Relaxed structures from a DFT study of Si on In's site at the P core of the 90° Shockley partial in InP (F-43m)

They can include metastable forms and reference structures, such as a clean host or a free molecule. Learned potentials proposed many of the starting structures, and made any amorphous part.

The defect in the dipole's cell (In287P288Si, charge -1), relaxed in r2SCAN:
576
Lattice="20.4103 -20.5032 0.021 22.9027 20.5032 -0.0398 0 0 16.707" pbc="T T T"
P 21.22 -17.528 0.024
In 23.614 -16.667 0.022
P 16.272 -14.11 0.028
P 23.506 -14.108 0.012
In 18.692 -13.25 0.025
P 11.417 -10.704 0.039
P 18.67 -10.686 0.014
In 13.838 -9.821 0.013
In 21.085 -9.828 0.008
P 21.135 -7.266 0.004
In 30.647 -6.488 0.015
In 8.955 -6.379 0.027
In 16.332 -6.404 0.002
P 37.669 -3.872 0.042
P 8.859 -3.823 0.026
In 3.971 -2.986 0.019
In 18.932 -2.987 -0.005
P 39.709 -0.447 -0.015
In 1.127 0.42 0.018
In 8.195 0.402 0.043
P 36.865 2.907 0.006
In 39.276 3.828 0.006
In 17.375 3.911 -0.01
P 31.892 6.289 0.05
P 24.597 6.417 -0.012
P 17.438 6.455 -0.002
In 34.307 7.205 0.02
In 19.829 7.294 -0.012
In 27.02 7.257 -0.005
P 19.837 9.844 -0.003
P 27.054 9.819 -0.004
In 15.037 10.653 0.018
In 22.234 10.698 -0.011
In 29.478 10.665 0.014
P 29.446 13.23 -0.005
P 22.182 13.252 -0.011
In 17.372 14.086 0.012
In 24.587 14.103 -0.014
P 24.462 16.658 -0.025
In 19.627 17.511 -0.01
P 3.552 -0.447 0.079
In 37.256 0.334 0.091
In 31.854 3.688 0.086
P 14.997 13.198 0.062
In 33.025 -3.05 0.209
In 14.549 0.596 0.196
P 32.705 -0.539 0.375
In 12.061 0.596 1.468
P 12.756 -3.73 1.935
In 12.672 -6.311 2.038
In 25.41 0.435 1.967
P 11.428 3.04 2.016
In 6.759 3.895 2.039
In 13.788 3.947 2.045
In 9.069 7.287 2.03
P 17.625 -17.521 2.118
In 20.031 -16.658 2.115
P 19.915 -14.1 2.106
P 27.087 -14.06 2.07
In 15.001 -13.321 2.118
In 22.319 -13.244 2.1
P 15.022 -10.728 2.105
P 22.286 -10.685 2.093
P 29.454 -10.674 2.071
In 31.866 -9.884 2.079
In 10.216 -9.787 2.126
In 17.449 -9.845 2.103
In 24.685 -9.816 2.089
P 17.511 -7.273 2.104
P 24.72 -7.259 2.085
P 31.857 -7.349 2.073
P 10.233 -7.197 2.112
In 19.938 -6.411 2.093
In 27.12 -6.402 2.078
P 5.23 -3.825 2.119
P 20.1 -3.848 2.095
P 27.229 -3.837 2.071
In 22.526 -2.968 2.072
In 29.633 -3.004 2.077
In 15.281 -2.932 2.06
In 36.547 -2.884 2.129
P 15.909 -0.444 2.116
P 22.958 -0.429 2.051
P 30.011 -0.383 2.096
P 35.935 -0.441 2.093
In 4.796 0.427 2.145
In 18.28 0.428 2.101
In 40.882 0.427 2.067
P 4.397 2.974 2.084
P 18.504 2.987 2.077
P 25.699 2.986 2.052
In 35.559 3.572 2.119
In 28.153 3.805 2.053
In 20.895 3.859 2.074
P 35.476 6.213 2.092
P 21.001 6.417 2.078
P 28.241 6.375 2.074
P 13.841 6.482 2.076
In 30.683 7.198 2.128
In 16.242 7.282 2.086
In 23.402 7.282 2.078
P 16.239 9.828 2.103
P 23.435 9.84 2.081
P 30.71 9.787 2.1
In 18.63 10.681 2.086
In 25.846 10.696 2.081
P 18.581 13.23 2.089
P 25.813 13.256 2.079
In 20.969 14.094 2.08
In 28.232 14.117 2.085
P 20.843 16.643 2.071
In 23.229 17.507 2.065
P 22.881 20.054 2.064
In 34.222 -6.445 2.172
In 7.652 -2.922 2.151
P 32.9 2.569 2.23
P 34.21 -3.904 2.26
P 7.25 -0.382 2.261
Si 32.179 0.328 2.338
P 12.324 -0.424 3.857
In 37.321 0.372 4.005
P 30.69 -4.049 4.118
In 11.647 -2.89 4.093
P 26.419 -0.437 4.138
In 28.782 0.459 4.131
P 14.923 2.975 4.117
P 7.88 3.104 4.15
In 10.27 3.942 4.115
In 24.498 3.857 4.144
P 10.261 6.485 4.119
P 21.233 -17.521 4.203
In 23.632 -16.663 4.197
P 16.283 -14.107 4.199
P 23.512 -14.106 4.187
In 18.701 -13.248 4.191
In 25.906 -13.247 4.175
P 11.416 -10.718 4.202
P 18.677 -10.688 4.186
P 25.86 -10.693 4.173
In 28.256 -9.86 4.161
In 13.827 -9.792 4.18
In 21.09 -9.831 4.18
P 21.138 -7.272 4.176
P 28.257 -7.316 4.161
P 13.859 -7.202 4.158
In 30.669 -6.575 4.159
In 16.307 -6.374 4.186
In 23.542 -6.4 4.17
In 9.033 -6.25 4.202
P 37.709 -3.877 4.185
P 16.431 -3.809 4.191
P 23.684 -3.844 4.165
P 9.071 -3.642 4.208
In 3.946 -2.996 4.199
In 18.898 -2.966 4.174
In 26.089 -2.986 4.162
P 3.559 -0.451 4.191
P 19.361 -0.433 4.229
P 39.762 -0.438 4.173
In 1.154 0.43 4.178
In 14.719 0.401 4.192
In 21.792 0.438 4.164
P 36.886 2.926 4.206
P 22.08 2.991 4.158
P 29.299 2.965 4.202
In 17.309 3.84 4.157
In 39.295 3.836 4.162
P 31.884 6.252 4.217
P 17.405 6.4 4.171
P 24.612 6.419 4.158
In 34.302 7.188 4.171
In 12.657 7.3 4.164
In 19.8 7.261 4.166
In 27.032 7.277 4.155
P 12.644 9.839 4.165
P 19.823 9.816 4.17
P 27.079 9.845 4.163
In 15.043 10.664 4.191
In 22.22 10.682 4.169
In 29.507 10.713 4.175
P 15.012 13.206 4.221
P 22.174 13.236 4.169
P 29.513 13.298 4.166
In 17.391 14.083 4.177
In 24.576 14.092 4.166
P 24.445 16.646 4.16
In 19.661 17.518 4.167
In 32.984 -3.061 4.32
In 31.82 3.645 4.304
In 8.368 0.585 4.39
P 32.322 -0.533 4.763
In 10.854 0.588 5.657
P 30.325 -0.598 5.873
P 27.246 -3.869 6.24
In 29.654 -3.085 6.183
P 36.246 -0.477 6.157
In 40.922 0.444 6.246
In 25.332 0.467 6.247
P 11.435 3.039 6.178
In 20.884 3.847 6.242
In 13.824 3.863 6.221
P 13.837 6.421 6.233
In 9.071 7.285 6.219
In 23.401 7.27 6.247
In 28.221 14.095 6.248
P 17.619 -17.513 6.299
In 20.031 -16.656 6.293
P 19.912 -14.097 6.284
P 27.087 -14.063 6.277
In 15.072 -13.232 6.284
In 22.319 -13.245 6.277
P 15.052 -10.664 6.268
P 22.285 -10.685 6.27
P 29.455 -10.67 6.253
In 31.858 -9.857 6.276
In 10.219 -9.787 6.285
In 17.478 -9.819 6.272
In 24.685 -9.818 6.258
P 17.528 -7.258 6.261
P 24.722 -7.261 6.257
P 31.85 -7.316 6.276
P 10.234 -7.197 6.285
In 34.231 -6.46 6.325
In 19.951 -6.404 6.263
In 27.128 -6.426 6.252
In 12.672 -6.311 6.269
P 5.21 -3.854 6.278
P 20.101 -3.848 6.254
P 12.744 -3.725 6.274
In 22.523 -2.975 6.253
In 36.531 -3.026 6.266
In 7.619 -2.929 6.275
In 15.249 -2.915 6.301
P 7.005 -0.439 6.325
P 22.934 -0.434 6.26
In 4.637 0.421 6.316
In 18.12 0.436 6.303
P 4.388 2.981 6.273
P 18.479 2.984 6.25
P 25.669 3.011 6.253
In 35.661 3.831 6.289
In 6.76 3.888 6.265
In 28.097 3.884 6.255
P 20.996 6.408 6.253
P 28.226 6.433 6.262
P 35.558 6.393 6.27
In 30.68 7.221 6.279
In 16.227 7.268 6.258
P 16.234 9.819 6.274
P 23.431 9.829 6.255
P 30.708 9.804 6.263
In 18.63 10.667 6.259
In 25.844 10.68 6.253
P 18.587 13.215 6.258
P 25.804 13.239 6.252
In 20.974 14.091 6.261
P 20.855 16.644 6.258
In 23.24 17.516 6.256
P 22.931 20.071 6.255
P 34.178 -3.908 6.392
P 15.661 -0.377 6.417
P 33.228 2.919 6.398
In 33.919 0.444 6.625
P 10.585 -0.439 8.033
In 29.154 0.455 8.136
P 26.657 -0.423 8.23
In 37.374 0.397 8.236
In 25.899 -13.198 8.35
P 25.876 -10.648 8.348
In 28.28 -9.814 8.339
P 28.307 -7.259 8.343
P 13.895 -7.235 8.336
In 23.552 -6.394 8.345
P 30.79 -3.855 8.329
P 16.484 -3.843 8.348
P 23.709 -3.832 8.334
In 18.927 -2.983 8.349
In 26.121 -2.954 8.312
In 11.276 -2.909 8.266
P 19.358 -0.448 8.344
P 39.771 -0.449 8.335
In 21.758 0.448 8.329
P 7.937 2.98 8.331
P 22.06 2.997 8.34
P 29.395 2.992 8.29
P 15.002 3.11 8.333
In 10.296 3.896 8.278
In 17.374 3.914 8.343
In 24.475 3.873 8.339
P 10.257 6.445 8.299
P 24.596 6.427 8.345
P 17.436 6.459 8.348
In 12.657 7.258 8.319
In 19.829 7.294 8.344
P 12.648 9.801 8.326
In 22.236 10.694 8.348
P 29.447 13.232 8.343
In 17.391 14.042 8.346
In 24.591 14.1 8.346
P 24.468 16.654 8.344
In 19.643 17.497 8.342
P 21.23 -17.521 8.385
In 23.624 -16.657 8.379
P 16.284 -14.091 8.38
P 23.517 -14.096 8.366
In 18.704 -13.238 8.374
P 11.419 -10.675 8.385
P 18.678 -10.676 8.366
In 13.844 -9.805 8.362
In 21.093 -9.821 8.358
P 21.142 -7.259 8.354
In 8.956 -6.376 8.376
In 16.334 -6.397 8.354
In 30.706 -6.419 8.355
P 37.693 -3.917 8.357
P 8.859 -3.82 8.378
In 3.977 -2.989 8.381
In 1.158 0.429 8.411
In 8.195 0.403 8.397
P 36.888 2.936 8.372
In 31.884 3.768 8.437
In 39.301 3.851 8.353
P 31.891 6.348 8.381
In 34.313 7.244 8.358
In 27.016 7.275 8.355
P 19.836 9.844 8.353
P 27.053 9.832 8.351
In 15.037 10.656 8.361
In 29.481 10.667 8.354
P 14.996 13.206 8.399
P 22.185 13.249 8.352
P 3.573 -0.447 8.451
In 33.194 -3.062 8.583
In 14.55 0.596 8.551
P 33.934 -0.593 9.159
In 12.062 0.595 9.822
P 35.964 -0.611 10.13
P 12.758 -3.722 10.289
P 30.03 -0.496 10.301
In 25.401 0.448 10.326
P 27.085 -14.06 10.424
P 22.286 -10.684 10.445
P 29.447 -10.678 10.424
In 31.857 -9.894 10.429
In 24.685 -9.82 10.44
P 31.842 -7.358 10.426
P 24.719 -7.265 10.433
In 19.945 -6.403 10.443
In 27.12 -6.419 10.425
In 12.676 -6.301 10.391
P 27.225 -3.861 10.407
P 20.103 -3.841 10.443
In 22.529 -2.965 10.417
In 29.623 -3.039 10.41
In 15.283 -2.927 10.416
P 22.955 -0.424 10.399
In 40.857 0.443 10.447
P 4.399 2.974 10.442
P 11.428 3.039 10.369
P 18.501 2.991 10.432
P 25.708 2.996 10.404
In 35.55 3.713 10.445
In 28.165 3.822 10.413
In 6.76 3.896 10.394
In 13.788 3.947 10.398
In 20.892 3.864 10.435
P 35.511 6.313 10.437
P 21 6.421 10.437
P 28.245 6.391 10.428
P 13.84 6.482 10.428
In 9.067 7.283 10.382
In 16.241 7.284 10.437
In 23.403 7.283 10.439
P 23.437 9.841 10.44
P 30.71 9.814 10.448
In 18.629 10.678 10.444
In 25.849 10.698 10.442
P 25.816 13.257 10.439
In 20.965 14.091 10.44
In 28.237 14.112 10.441
P 20.835 16.645 10.438
In 23.225 17.508 10.427
P 22.856 20.056 10.434
P 17.631 -17.509 10.474
In 20.04 -16.651 10.472
P 19.916 -14.095 10.46
In 15.032 -13.27 10.468
In 22.321 -13.242 10.453
P 15.038 -10.689 10.458
In 10.22 -9.769 10.478
In 17.465 -9.826 10.456
P 17.519 -7.258 10.456
P 10.236 -7.182 10.465
In 34.224 -6.532 10.547
P 5.236 -3.829 10.479
In 36.51 -3.119 10.455
In 7.656 -2.923 10.508
P 15.91 -0.44 10.473
In 4.807 0.428 10.514
In 18.28 0.432 10.462
In 30.681 7.234 10.473
P 16.235 9.831 10.452
P 18.575 13.229 10.453
P 7.258 -0.382 10.62
P 33.035 2.881 10.575
P 34.163 -3.999 10.702
In 32.345 0.404 10.905
P 12.325 -0.422 12.213
In 11.651 -2.889 12.45
In 28.833 0.422 12.352
In 37.072 0.414 12.438
P 23.506 -14.109 12.542
In 18.696 -13.253 12.546
In 25.901 -13.254 12.53
P 18.675 -10.691 12.539
P 25.851 -10.701 12.527
In 28.248 -9.872 12.518
In 13.837 -9.772 12.537
In 21.088 -9.834 12.533
P 21.136 -7.274 12.527
P 28.243 -7.331 12.515
P 13.865 -7.186 12.513
In 30.657 -6.593 12.521
In 16.315 -6.366 12.541
In 23.539 -6.403 12.517
P 30.641 -4.072 12.481
P 16.438 -3.801 12.545
P 23.68 -3.846 12.507
In 18.906 -2.962 12.528
In 26.085 -2.985 12.492
P 3.546 -0.453 12.548
P 26.446 -0.439 12.468
P 39.561 -0.438 12.455
In 1.137 0.426 12.542
In 14.72 0.402 12.549
In 21.808 0.437 12.526
P 29.358 2.943 12.517
P 14.922 2.977 12.472
P 22.085 2.99 12.512
P 36.848 2.965 12.522
P 7.881 3.101 12.503
In 17.307 3.843 12.512
In 39.288 3.829 12.511
In 10.27 3.939 12.469
In 24.504 3.852 12.501
P 17.403 6.403 12.524
P 24.618 6.415 12.515
P 10.258 6.481 12.471
In 34.315 7.231 12.529
In 12.654 7.295 12.516
In 19.797 7.265 12.524
In 27.04 7.274 12.517
P 12.638 9.833 12.517
P 19.819 9.821 12.532
P 27.084 9.843 12.522
In 22.218 10.683 12.527
In 29.51 10.713 12.537
P 22.171 13.239 12.528
P 29.517 13.297 12.524
In 17.378 14.07 12.546
In 24.575 14.093 12.524
P 24.442 16.647 12.517
In 19.621 17.524 12.514
P 21.231 -17.523 12.56
In 23.63 -16.665 12.554
P 16.276 -14.111 12.55
P 11.424 -10.684 12.558
In 9.037 -6.25 12.56
P 37.674 -3.879 12.577
P 9.075 -3.642 12.566
In 3.945 -2.997 12.554
P 19.373 -0.43 12.585
P 31.88 6.353 12.585
In 15.044 10.636 12.554
P 15.009 13.174 12.605
In 8.374 0.585 12.747
In 31.853 3.777 12.651
In 32.932 -3.116 12.774
P 32.262 -0.627 13.349
In 10.857 0.588 14.015
P 30.198 -0.653 14.229
P 11.436 3.04 14.534
P 17.595 -17.522 14.646
In 20.013 -16.67 14.644
P 19.897 -14.11 14.639
P 27.083 -14.07 14.631
In 22.305 -13.257 14.631
In 15.075 -13.229 14.641
P 15.054 -10.661 14.622
P 22.271 -10.697 14.625
P 29.446 -10.682 14.609
In 31.851 -9.872 14.63
In 17.479 -9.818 14.626
In 24.669 -9.833 14.611
P 17.531 -7.258 14.615
P 24.696 -7.279 14.609
P 31.829 -7.335 14.64
P 10.236 -7.198 14.645
In 19.954 -6.404 14.616
In 27.097 -6.45 14.603
In 12.674 -6.31 14.628
P 5.211 -3.856 14.631
P 27.174 -3.896 14.59
P 20.109 -3.848 14.607
P 12.748 -3.724 14.63
In 29.575 -3.143 14.555
In 22.533 -2.975 14.606
In 7.62 -2.93 14.63
P 36.135 -0.474 14.613
P 22.971 -0.439 14.613
In 25.388 0.446 14.609
In 40.789 0.424 14.566
P 4.387 2.977 14.626
P 18.481 2.984 14.603
P 25.686 2.996 14.598
In 20.887 3.844 14.596
In 28.124 3.843 14.578
In 35.645 3.845 14.649
In 6.76 3.883 14.619
In 13.823 3.865 14.576
P 13.836 6.421 14.587
P 20.997 6.406 14.606
P 28.235 6.403 14.613
P 35.561 6.404 14.622
In 9.067 7.275 14.572
In 16.228 7.262 14.616
In 23.402 7.267 14.6
P 16.236 9.81 14.639
P 23.433 9.826 14.609
P 30.708 9.81 14.635
In 18.625 10.678 14.62
In 25.846 10.677 14.609
P 18.575 13.231 14.632
P 25.806 13.236 14.606
In 20.962 14.103 14.612
In 28.222 14.093 14.604
P 20.83 16.659 14.602
In 23.219 17.524 14.6
P 22.839 20.072 14.579
In 10.222 -9.788 14.652
In 34.214 -6.491 14.707
In 36.476 -3.022 14.665
In 15.253 -2.914 14.657
P 7.006 -0.441 14.677
In 4.638 0.418 14.665
In 18.127 0.435 14.658
P 33.221 2.965 14.732
In 30.676 7.229 14.672
P 34.146 -3.95 14.81
P 15.666 -0.376 14.772
In 33.816 0.488 15.075
P 10.584 -0.441 16.388
In 29.259 0.404 16.495
In 11.275 -2.911 16.621
P 26.701 -0.437 16.611
P 29.376 2.956 16.64
In 10.296 3.896 16.633
In 25.888 -13.215 16.704
P 25.855 -10.668 16.703
In 28.257 -9.845 16.695
P 28.254 -7.3 16.698
P 13.894 -7.247 16.692
In 23.544 -6.399 16.703
P 30.674 -3.95 16.693
P 16.487 -3.848 16.702
P 23.7 -3.838 16.696
In 26.107 -2.948 16.681
P 19.369 -0.452 16.695
In 21.776 0.439 16.677
P 7.938 2.978 16.685
P 22.068 2.99 16.689
P 15.003 3.11 16.687
In 24.485 3.862 16.683
P 10.256 6.444 16.654
In 12.656 7.258 16.674
P 12.648 9.799 16.682
